Relaxed structures from a DFT study of the gas-phase oxidative addition Ni(CO)3 + H2O → NiH(OH)(CO)3

They can include metastable forms and fragments. Learned potentials proposed many of the starting structures.

A free molecule (3 C, 2 H, 1 Ni and 4 O atoms, singlet), relaxed in ωB97X-D3(BJ):
10
pbc="F F F"
Ni -0.034 -0.192 0.03
C -0.828 0.247 1.648
O -1.289 0.563 2.632
C 1.7 -0.955 0.081
O 2.746 -1.377 0.107
C -0.939 -0.236 -1.592
O -1.464 -0.212 -2.594
H -0.565 -1.53 0.253
O 0.69 1.521 -0.259
H -0.019 2.172 -0.306

The reactants' complex (3 C, 2 H, 1 Ni and 4 O atoms, singlet), relaxed in ωB97X-D3(BJ):
10
pbc="F F F"
Ni 0.332 0.196 -0.006
C 1.324 -0.343 -1.424
O 2.001 -0.622 -2.299
C 1.176 0.004 1.587
O 1.761 -0.061 2.564
C -0.526 1.769 -0.229
O -0.979 2.808 -0.371
O -1.321 -1.358 0.089
H -1.848 -1.279 -0.715
H -1.92 -1.114 0.805
